Relaxed structures from a DFT study of a free-standing (001) film of 2 cation layers cut from tetragonal (P42/nmc) ZrO2; indexed on a 3.6 × 3.6 × 5.2 Å cell, bare

They can include metastable forms, forms that only their symmetry keeps from distorting, and reference structures, such as a clean host or a free molecule. Many lattices were held, and may come from another functional. Learned potentials proposed many of the starting structures, and made any amorphous part.

A film (8 O and 4 Zr atoms), relaxed in r2SCAN+rVV10:
12
Lattice="5.0837 0 0 0 5.0837 0 0 0 18.5" pbc="T T F"
O 1.251 1.294 6.997
O 3.792 3.833 6.997
Zr 2.517 0.026 7.914
Zr 5.059 2.568 7.915
O 3.807 1.278 8.805
O 1.262 3.824 8.805
O 1.284 1.261 9.695
O 3.826 3.8 9.695
Zr 2.57 2.516 10.587
Zr 0.028 5.058 10.584
O 3.836 1.248 11.503
O 1.294 3.791 11.502
